Relaxed structures from a DFT study of these cases, among others:
- a parallel bilayer of CdI2-type PbCl2 on InSe in AbbA BcA stacking; sites lettered from the bottom, anions in capitals, strained to a common lattice
- a parallel bilayer of CdI2-type PbCl2 on InSe in AbbA CaB stacking; sites lettered from the bottom, anions in capitals, strained to a common lattice
- a parallel bilayer of CdI2-type PbCl2 on InSe midway between AbbA BcA and AbbA CaB stacking; sites lettered from the bottom, anions in capitals, strained to a common lattice
- a parallel bilayer of CdI2-type PbCl2 on InSe in AbbA AbC stacking; sites lettered from the bottom, anions in capitals, strained to a common lattice
- a parallel bilayer of CdI2-type PbCl2 on InSe sliding from AbbA BcA to AbbA CaB stacking; sites lettered from the bottom, anions in capitals, strained to a common lattice
- a parallel bilayer of CdI2-type PbCl2 on InSe with its upper layer shifted 1/6 of the cell's long diagonal from AbbA AbC stacking; sites lettered from the bottom, anions in capitals, strained to a common lattice
- a parallel bilayer of CdI2-type PbCl2 on InSe with its upper layer shifted 5/12 of the cell's long diagonal from AbbA AbC stacking; sites lettered from the bottom, anions in capitals, strained to a common lattice
- a parallel bilayer of CdI2-type PbCl2 on InSe with its upper layer shifted 7/12 of the cell's long diagonal from AbbA AbC stacking; sites lettered from the bottom, anions in capitals, strained to a common lattice

They can include metastable forms, forms that only their symmetry keeps from distorting, and reference structures, such as a clean host or a free molecule. Many lattices were held, and may come from another functional.

A free-standing sheet (2 Cl and 1 Pb atoms), relaxed in r2SCAN+rVV10 with the lattice free:
3
Lattice="3.7253 -2.1508 0 3.7253 2.1508 0 0 0 18" pbc="T T F"
Cl 0 0 7.485
Pb 2.484 0 9
Cl 4.967 0 10.515

A free-standing sheet (2 Cl and 1 Pb atoms), relaxed in r2SCAN+rVV10:
3
Lattice="3.6993 -2.1508 0 3.6993 2.1508 0 0 0 18" pbc="T T F"
Cl 7.393 0 7.475
Pb 2.466 0 9
Cl 4.938 0 10.525

A free-standing sheet (2 Cl and 1 Pb atoms), relaxed in r2SCAN+rVV10:
3
Lattice="3.7514 -2.1508 0 3.7514 2.1508 0 0 0 18" pbc="T T F"
Cl 0.006 0 7.495
Pb 2.501 0 9
Cl 4.996 0 10.505

A free-standing sheet (2 Cl and 1 Pb atoms), relaxed in r2SCAN+rVV10:
3
Lattice="3.5254 -2.0354 0 3.5254 2.0354 0 0 0 18" pbc="T T F"
Cl 0 0 7.337
Pb 2.35 0 9
Cl 4.701 0 10.663

A free-standing sheet (2 Cl, 2 In, 1 Pb and 2 Se atoms), relaxed in r2SCAN+rVV10:
7
Lattice="3.5254 -2.0354 0 3.5254 2.0354 0 0 0 26" pbc="T T F"
Se 0 0 6.819
In 2.35 0 8.063
In 2.35 0 10.854
Se 0 0 12.099
Cl 0 0 15.869
Pb 2.35 0 17.532
Cl 4.701 0 19.195

A free-standing sheet (2 Cl, 2 In, 1 Pb and 2 Se atoms), relaxed in r2SCAN+rVV10 with the layers' lateral shift held:
7
Lattice="3.5254 -2.0354 0 3.5254 2.0354 0 0 0 26" pbc="T T F"
Se 0.019 0 6.96
In 2.37 0 8.204
In 2.333 0 10.995
Se 7.03 0 12.239
Cl 1.185 0 15.714
Pb 3.518 0 17.377
Cl 5.872 0 19.04

A free-standing sheet (2 Cl, 2 In, 1 Pb and 2 Se atoms), relaxed in r2SCAN+rVV10:
7
Lattice="3.5254 -2.0354 0 3.5254 2.0354 0 0 0 26" pbc="T T F"
Se 0 0 7.202
In 2.35 0 8.446
In 2.35 0 11.236
Se 0 0 12.479
Cl 2.35 0 15.504
Pb 4.701 0 17.164
Cl 0 0 18.827

A free-standing sheet (2 Cl, 2 In, 1 Pb and 2 Se atoms), relaxed in r2SCAN+rVV10 with the layers' lateral shift held:
7
Lattice="3.5254 -2.0354 0 3.5254 2.0354 0 0 0 26" pbc="T T F"
Se 7.041 0 7.155
In 2.34 0 8.399
In 2.36 0 11.19
Se 0.01 0 12.433
Cl 2.932 0 15.536
Pb 5.293 0 17.196
Cl 0.589 0 18.859

A free-standing sheet (2 Cl, 2 In, 1 Pb and 2 Se atoms), relaxed in r2SCAN+rVV10 with the layers' lateral shift held:
7
Lattice="3.5254 -2.0354 0 3.5254 2.0354 0 0 0 26" pbc="T T F"
Se -0.001 0 7.132
In 2.349 0 8.376
In 2.353 0 11.166
Se 7.05 0 12.409
Cl 3.525 0 15.558
Pb 5.878 0 17.218
Cl 1.174 0 18.881

A free-standing sheet (2 Cl, 2 In, 1 Pb and 2 Se atoms), relaxed in r2SCAN+rVV10 with the layers' lateral shift held:
7
Lattice="3.5254 -2.0354 0 3.5254 2.0354 0 0 0 26" pbc="T T F"
Se 0.01 0 7.172
In 2.36 0 8.415
In 2.343 0 11.206
Se 7.038 0 12.448
Cl 4.118 0 15.515
Pb 6.462 0 17.174
Cl 1.759 0 18.837

A free-standing sheet (2 Cl, 2 In, 1 Pb and 2 Se atoms), relaxed in r2SCAN+rVV10:
7
Lattice="3.5254 -2.0354 0 3.5254 2.0354 0 0 0 26" pbc="T T F"
Se 0 0 7.229
In 2.35 0 8.473
In 2.35 0 11.264
Se 0 0 12.505
Cl 4.701 0 15.469
Pb 0 0 17.127
Cl 2.35 0 18.79

A free-standing sheet (2 Cl, 2 In, 1 Pb and 2 Se atoms), relaxed in r2SCAN+rVV10 with the layers' lateral shift held:
7
Lattice="3.5254 -2.0354 0 3.5254 2.0354 0 0 0 26" pbc="T T F"
Se 7.033 0 6.963
In 2.332 0 8.207
In 2.366 0 10.998
Se 0.021 0 12.242
Cl 5.866 0 15.71
Pb 1.181 0 17.372
Cl 3.53 0 19.035

A free-standing sheet (2 Cl and 1 Pb atoms), relaxed in rev-vdW-DF2 with the lattice free:
3
Lattice="3.7303 -2.1537 0 3.7303 2.1537 0 0 0 18" pbc="T T F"
Cl 0 0 7.468
Pb 2.487 0 9
Cl 4.974 0 10.532

A free-standing sheet (2 Cl and 1 Pb atoms), relaxed in rev-vdW-DF2:
3
Lattice="3.7042 -2.1537 0 3.7042 2.1537 0 0 0 18" pbc="T T F"
Cl 7.403 0 7.458
Pb 2.469 0 9
Cl 4.945 0 10.542

A free-standing sheet (2 Cl and 1 Pb atoms), relaxed in rev-vdW-DF2:
3
Lattice="3.7564 -2.1537 0 3.7564 2.1537 0 0 0 18" pbc="T T F"
Cl 0.006 0 7.478
Pb 2.504 0 9
Cl 5.003 0 10.522

A free-standing sheet (2 Cl and 1 Pb atoms), relaxed in rev-vdW-DF2:
3
Lattice="3.5519 -2.0507 0 3.5519 2.0507 0 0 0 18" pbc="T T F"
Cl 0 0 7.339
Pb 2.368 0 9
Cl 4.736 0 10.661

A free-standing sheet (2 Cl, 2 In, 1 Pb and 2 Se atoms), relaxed in rev-vdW-DF2:
7
Lattice="3.5519 -2.0507 0 3.5519 2.0507 0 0 0 26" pbc="T T F"
Se 0 0 6.822
In 2.368 0 8.085
In 2.368 0 10.892
Se 0 0 12.157
Cl 0 0 15.86
Pb 2.368 0 17.523
Cl 4.736 0 19.184

A free-standing sheet (2 Cl, 2 In, 1 Pb and 2 Se atoms), relaxed in rev-vdW-DF2 with the layers' lateral shift held:
7
Lattice="3.5519 -2.0507 0 3.5519 2.0507 0 0 0 26" pbc="T T F"
Se 0.02 0 6.955
In 2.389 0 8.218
In 2.349 0 11.025
Se 7.081 0 12.29
Cl 1.194 0 15.716
Pb 3.545 0 17.378
Cl 5.917 0 19.039

A free-standing sheet (2 Cl, 2 In, 1 Pb and 2 Se atoms), relaxed in rev-vdW-DF2:
7
Lattice="3.5519 -2.0507 0 3.5519 2.0507 0 0 0 26" pbc="T T F"
Se 0 0 7.196
In 2.368 0 8.458
In 2.368 0 11.265
Se 0 0 12.529
Cl 2.368 0 15.509
Pb 4.736 0 17.168
Cl 0 0 18.829

A free-standing sheet (2 Cl, 2 In, 1 Pb and 2 Se atoms), relaxed in rev-vdW-DF2 with the layers' lateral shift held:
7
Lattice="3.5519 -2.0507 0 3.5519 2.0507 0 0 0 26" pbc="T T F"
Se 7.092 0 7.155
In 2.356 0 8.418
In 2.38 0 11.225
Se 0.012 0 12.488
Cl 2.954 0 15.533
Pb 5.332 0 17.192
Cl 0.594 0 18.853

A free-standing sheet (2 Cl, 2 In, 1 Pb and 2 Se atoms), relaxed in rev-vdW-DF2 with the layers' lateral shift held:
7
Lattice="3.5519 -2.0507 0 3.5519 2.0507 0 0 0 26" pbc="T T F"
Se 0 0 7.128
In 2.367 0 8.391
In 2.37 0 11.198
Se 7.102 0 12.461
Cl 3.551 0 15.559
Pb 5.922 0 17.219
Cl 1.183 0 18.88

A free-standing sheet (2 Cl, 2 In, 1 Pb and 2 Se atoms), relaxed in rev-vdW-DF2 with the layers' lateral shift held:
7
Lattice="3.5519 -2.0507 0 3.5519 2.0507 0 0 0 26" pbc="T T F"
Se 0.013 0 7.172
In 2.38 0 8.434
In 2.358 0 11.241
Se 7.088 0 12.503
Cl 4.149 0 15.511
Pb 6.511 0 17.17
Cl 1.772 0 18.831

A free-standing sheet (2 Cl, 2 In, 1 Pb and 2 Se atoms), relaxed in rev-vdW-DF2:
7
Lattice="3.5519 -2.0507 0 3.5519 2.0507 0 0 0 26" pbc="T T F"
Se 0 0 7.234
In 2.368 0 8.496
In 2.368 0 11.303
Se 0 0 12.563
Cl 4.736 0 15.461
Pb 0 0 17.118
Cl 2.368 0 18.779

A free-standing sheet (2 Cl, 2 In, 1 Pb and 2 Se atoms), relaxed in rev-vdW-DF2 with the layers' lateral shift held:
7
Lattice="3.5519 -2.0507 0 3.5519 2.0507 0 0 0 26" pbc="T T F"
Se 7.083 0 6.962
In 2.347 0 8.225
In 2.385 0 11.032
Se 0.024 0 12.296
Cl 5.909 0 15.707
Pb 1.19 0 17.369
Cl 3.556 0 19.03

A free-standing sheet (2 Cl and 1 Pb atoms), relaxed in optB86b-vdW with the lattice free:
3
Lattice="3.7118 -2.143 0 3.7118 2.143 0 0 0 18" pbc="T T F"
Cl 0 0 7.458
Pb 2.475 0 9
Cl 4.949 0 10.542

A free-standing sheet (2 Cl and 1 Pb atoms), relaxed in optB86b-vdW:
3
Lattice="3.6858 -2.143 0 3.6858 2.143 0 0 0 18" pbc="T T F"
Cl 7.366 0 7.449
Pb 2.457 0 9
Cl 4.92 0 10.551

A free-standing sheet (2 Cl and 1 Pb atoms), relaxed in optB86b-vdW:
3
Lattice="3.7378 -2.143 0 3.7378 2.143 0 0 0 18" pbc="T T F"
Cl 0.006 0 7.468
Pb 2.492 0 9
Cl 4.978 0 10.532

A free-standing sheet (2 Cl and 1 Pb atoms), relaxed in optB86b-vdW:
3
Lattice="3.5382 -2.0428 0 3.5382 2.0428 0 0 0 18" pbc="T T F"
Cl 0 0 7.333
Pb 2.359 0 9
Cl 4.718 0 10.667

A free-standing sheet (2 Cl, 2 In, 1 Pb and 2 Se atoms), relaxed in optB86b-vdW:
7
Lattice="3.5382 -2.0428 0 3.5382 2.0428 0 0 0 26" pbc="T T F"
Se 0 0 6.818
In 2.359 0 8.088
In 2.359 0 10.889
Se 0 0 12.161
Cl 0 0 15.849
Pb 2.359 0 17.518
Cl 4.718 0 19.185

A free-standing sheet (2 Cl, 2 In, 1 Pb and 2 Se atoms), relaxed in optB86b-vdW with the layers' lateral shift held:
7
Lattice="3.5382 -2.0428 0 3.5382 2.0428 0 0 0 26" pbc="T T F"
Se 0.023 0 6.955
In 2.383 0 8.225
In 2.338 0 11.026
Se 7.05 0 12.297
Cl 1.191 0 15.7
Pb 3.531 0 17.367
Cl 5.893 0 19.035

A free-standing sheet (2 Cl, 2 In, 1 Pb and 2 Se atoms), relaxed in optB86b-vdW:
7
Lattice="3.5382 -2.0428 0 3.5382 2.0428 0 0 0 26" pbc="T T F"
Se 0 0 7.187
In 2.359 0 8.457
In 2.359 0 11.258
Se 0 0 12.528
Cl 2.359 0 15.503
Pb 4.718 0 17.169
Cl 0 0 18.835

A free-standing sheet (2 Cl, 2 In, 1 Pb and 2 Se atoms), relaxed in optB86b-vdW with the layers' lateral shift held:
7
Lattice="3.5382 -2.0428 0 3.5382 2.0428 0 0 0 26" pbc="T T F"
Se 7.064 0 7.146
In 2.346 0 8.416
In 2.371 0 11.217
Se 0.013 0 12.486
Cl 2.943 0 15.528
Pb 5.311 0 17.194
Cl 0.592 0 18.861

A free-standing sheet (2 Cl, 2 In, 1 Pb and 2 Se atoms), relaxed in optB86b-vdW with the layers' lateral shift held:
7
Lattice="3.5382 -2.0428 0 3.5382 2.0428 0 0 0 26" pbc="T T F"
Se 0 0 7.119
In 2.358 0 8.388
In 2.361 0 11.189
Se 7.075 0 12.459
Cl 3.537 0 15.555
Pb 5.899 0 17.221
Cl 1.178 0 18.888

A free-standing sheet (2 Cl, 2 In, 1 Pb and 2 Se atoms), relaxed in optB86b-vdW with the layers' lateral shift held:
7
Lattice="3.5382 -2.0428 0 3.5382 2.0428 0 0 0 26" pbc="T T F"
Se 0.013 0 7.162
In 2.371 0 8.432
In 2.349 0 11.233
Se 7.061 0 12.501
Cl 4.133 0 15.507
Pb 6.486 0 17.172
Cl 1.765 0 18.84

A free-standing sheet (2 Cl, 2 In, 1 Pb and 2 Se atoms), relaxed in optB86b-vdW:
7
Lattice="3.5382 -2.0428 0 3.5382 2.0428 0 0 0 26" pbc="T T F"
Se 0 0 7.222
In 2.359 0 8.492
In 2.359 0 11.292
Se 0 0 12.559
Cl 4.718 0 15.46
Pb 0 0 17.123
Cl 2.359 0 18.79

A free-standing sheet (2 Cl, 2 In, 1 Pb and 2 Se atoms), relaxed in optB86b-vdW with the layers' lateral shift held:
7
Lattice="3.5382 -2.0428 0 3.5382 2.0428 0 0 0 26" pbc="T T F"
Se 7.053 0 6.961
In 2.335 0 8.231
In 2.379 0 11.032
Se 0.027 0 12.302
Cl 5.886 0 15.692
Pb 1.186 0 17.359
Cl 3.543 0 19.027

A free-standing sheet (2 Cl and 1 Pb atoms), relaxed in LDA with the lattice free:
3
Lattice="3.6554 -2.1104 0 3.6554 2.1104 0 0 0 18" pbc="T T F"
Cl 0 0 7.5
Pb 2.437 0 9
Cl 4.874 0 10.5

A free-standing sheet (2 Cl and 1 Pb atoms), relaxed in LDA:
3
Lattice="3.6298 -2.1104 0 3.6298 2.1104 0 0 0 18" pbc="T T F"
Cl 7.253 0 7.489
Pb 2.42 0 9
Cl 4.846 0 10.511

A free-standing sheet (2 Cl and 1 Pb atoms), relaxed in LDA:
3
Lattice="3.681 -2.1104 0 3.681 2.1104 0 0 0 18" pbc="T T F"
Cl 0.006 0 7.51
Pb 2.454 0 9
Cl 4.902 0 10.49

A free-standing sheet (2 In and 2 Se atoms), relaxed in LDA:
4
Lattice="3.4737 -2.0055 0 3.4737 2.0055 0 0 0 20" pbc="T T F"
Se 0 0 7.38
In 2.316 0 8.628
In 2.316 0 11.372
Se 0 0 12.62

A free-standing sheet (2 Cl and 1 Pb atoms), relaxed in LDA:
3
Lattice="3.4737 -2.0055 0 3.4737 2.0055 0 0 0 18" pbc="T T F"
Cl 0 0 7.359
Pb 2.316 0 9
Cl 4.632 0 10.641

A free-standing sheet (2 Cl, 2 In, 1 Pb and 2 Se atoms), relaxed in LDA:
7
Lattice="3.4737 -2.0055 0 3.4737 2.0055 0 0 0 26" pbc="T T F"
Se 0 0 6.931
In 2.316 0 8.179
In 2.316 0 10.924
Se 0 0 12.175
Cl 0 0 15.772
Pb 2.316 0 17.418
Cl 4.632 0 19.059

A free-standing sheet (2 Cl, 2 In, 1 Pb and 2 Se atoms), relaxed in LDA with the layers' lateral shift held:
7
Lattice="3.4737 -2.0055 0 3.4737 2.0055 0 0 0 26" pbc="T T F"
Se 0.016 0 7.07
In 2.332 0 8.318
In 2.302 0 11.063
Se 6.93 0 12.313
Cl 1.165 0 15.619
Pb 3.469 0 17.264
Cl 5.788 0 18.905

A free-standing sheet (2 Cl, 2 In, 1 Pb and 2 Se atoms), relaxed in LDA:
7
Lattice="3.4737 -2.0055 0 3.4737 2.0055 0 0 0 26" pbc="T T F"
Se 0 0 7.323
In 2.316 0 8.571
In 2.316 0 11.315
Se 0 0 12.565
Cl 2.316 0 15.388
Pb 4.632 0 17.034
Cl 0 0 18.675

A free-standing sheet (2 Cl, 2 In, 1 Pb and 2 Se atoms), relaxed in LDA with the layers' lateral shift held:
7
Lattice="3.4737 -2.0055 0 3.4737 2.0055 0 0 0 26" pbc="T T F"
Se 6.937 0 7.273
In 2.305 0 8.521
In 2.326 0 11.266
Se 0.011 0 12.516
Cl 2.89 0 15.426
Pb 5.214 0 17.071
Cl 0.58 0 18.712

A free-standing sheet (2 Cl, 2 In, 1 Pb and 2 Se atoms), relaxed in LDA with the layers' lateral shift held:
7
Lattice="3.4737 -2.0055 0 3.4737 2.0055 0 0 0 26" pbc="T T F"
Se 6.947 0 7.249
In 2.315 0 8.497
In 2.318 0 11.242
Se -0.001 0 12.492
Cl 3.473 0 15.449
Pb 5.791 0 17.094
Cl 1.157 0 18.735

A free-standing sheet (2 Cl, 2 In, 1 Pb and 2 Se atoms), relaxed in LDA with the layers' lateral shift held:
7
Lattice="3.4737 -2.0055 0 3.4737 2.0055 0 0 0 26" pbc="T T F"
Se 0.012 0 7.299
In 2.327 0 8.546
In 2.307 0 11.291
Se 6.933 0 12.54
Cl 4.057 0 15.393
Pb 6.367 0 17.037
Cl 1.733 0 18.678

A free-standing sheet (2 Cl, 2 In, 1 Pb and 2 Se atoms), relaxed in LDA:
7
Lattice="3.4737 -2.0055 0 3.4737 2.0055 0 0 0 26" pbc="T T F"
Se 0 0 7.363
In 2.316 0 8.611
In 2.316 0 11.355
Se 0 0 12.604
Cl 4.632 0 15.337
Pb 0 0 16.98
Cl 2.316 0 18.621

A free-standing sheet (2 Cl, 2 In, 1 Pb and 2 Se atoms), relaxed in LDA with the layers' lateral shift held:
7
Lattice="3.4737 -2.0055 0 3.4737 2.0055 0 0 0 26" pbc="T T F"
Se 6.932 0 7.073
In 2.301 0 8.321
In 2.329 0 11.065
Se 0.017 0 12.316
Cl 5.783 0 15.616
Pb 1.162 0 17.261
Cl 3.476 0 18.902

A free-standing sheet (2 Cl, 2 In, 1 Pb and 2 Se atoms), relaxed in r2SCAN+rVV10 with the layers' lateral shift held:
7
Lattice="3.5254 -2.0354 0 3.5254 2.0354 0 0 0 26" pbc="T T F"
Se 3.525 2.012 7.066
In 2.349 -0.024 8.31
In 2.352 0.021 11.101
Se 3.525 -2.009 12.345
Cl 3.525 0.497 15.629
Pb 5.878 0.515 17.29
Cl 1.174 0.515 18.953
